Relaxed point defects in AgMg2InTe4 (I-42m)

Each is one defect in a periodic cell, named by the atoms that it adds and removes. Nearby atoms may have rearranged, and its site needn't be the most stable one. Unless it was free, the lattice is the bulk crystal's, which may come from another functional.

P in place of one Te atom (Ag12In12Mg24PTe47, charge -1), relaxed in r2SCAN+rVV10:
96
Lattice="-9.7258 -9.7258 -6.3592 9.7258 -9.7258 -6.3592 6.4839 -6.4839 12.7184" pbc="T T T"
Ag 0.235 -19.224 -12.492
P 1.635 -17.811 -11.061
Mg 0.158 -16.366 -9.717
Te 1.661 -21.036 -8.002
Te -1.587 -17.792 -8.002
Te 1.599 -14.625 -8.008
Ag 3.233 -22.673 -6.376
In 0.009 -19.444 -6.411
Ag -3.225 -16.215 -6.383
Ag 3.242 -16.207 -6.398
In 0.005 -13 -6.405
In -6.492 -12.934 -6.37
In 6.511 -12.947 -6.352
Ag 3.242 -9.736 -6.362
Te 4.864 -21.084 -4.756
Te 1.63 -17.826 -4.771
Te -1.633 -14.584 -4.757
Te 4.865 -14.595 -4.775
Te 1.609 -11.36 -4.772
Te 8.159 -11.301 -4.813
Te -1.644 -8.112 -4.759
Te 4.866 -8.115 -4.761
Te -4.908 -11.319 -4.737
Mg -6.642 -9.561 -3.358
Mg 3.245 -19.453 -3.184
Mg 0 -16.212 -3.191
Mg 6.481 -16.215 -3.183
Mg 3.247 -12.973 -3.194
Mg -3.269 -12.95 -3.196
Mg 9.731 -12.932 -3.184
Mg -0.012 -9.733 -3.19
Mg 6.53 -9.726 -3.191
Mg -3.286 -6.472 -3.191
Mg 3.242 -6.488 -3.183
Te 4.874 -17.846 -1.588
Te 1.617 -14.584 -1.605
Te 8.108 -14.582 -1.611
Te -1.626 -11.356 -1.605
Te 4.879 -11.349 -1.621
Te -4.898 -8.125 -1.646
Te 1.61 -8.109 -1.606
Te -1.626 -4.877 -1.61
Te 4.856 -4.864 -1.601
In 3.278 -22.704 -0.007
Ag 6.487 -19.5 0.005
In 3.241 -16.219 0.003
In 9.723 -16.218 0.003
Ag -0.007 -12.971 0.004
Ag 6.484 -12.97 0.001
In -3.28 -9.714 -0.03
In 3.243 -9.738 -0.008
Ag -0.01 -6.488 0.001
Te 4.886 -21.112 1.629
Te 1.614 -17.837 1.613
Te 8.099 -17.848 1.603
Te -1.626 -14.591 1.612
Te 4.851 -14.576 1.61
Te 11.36 -14.585 1.596
Te 1.618 -11.351 1.606
Te 8.116 -11.341 1.587
Te -1.624 -8.124 1.599
Te 4.872 -8.101 1.586
Te 1.615 -4.862 1.597
Mg 3.256 -19.471 3.175
Mg 9.738 -19.492 3.17
Mg -0.004 -16.212 3.22
Mg 6.475 -16.22 3.176
Mg 12.982 -16.204 3.198
Mg -3.249 -12.971 3.22
Mg 3.198 -12.993 3.222
Mg 9.727 -12.968 3.173
Mg -0.028 -9.762 3.211
Mg 6.482 -9.735 3.172
Mg 3.237 -6.489 3.174
Te 4.843 -17.82 4.764
Te 11.341 -17.836 4.75
Te 1.557 -14.566 4.802
Te 8.105 -14.596 4.754
Te 14.632 -14.647 4.804
Te -1.604 -11.401 4.794
Te 11.347 -11.351 4.757
Te 4.853 -11.346 4.753
Te 1.622 -8.118 4.754
Te 8.104 -8.11 4.754
Te 4.854 -4.86 4.753
Ag 3.194 -16.207 6.356
In 6.471 -12.974 6.363
Ag 3.216 -9.755 6.375
Ag 9.728 -9.729 6.362
In 6.476 -6.484 6.365
In -0.202 -13.159 6.554
Te 1.574 -11.392 7.926
Te 8.096 -11.341 7.965
Te 4.848 -8.12 7.956
Mg 6.484 -9.71 9.564
Te 8.053 -8.064 11.16
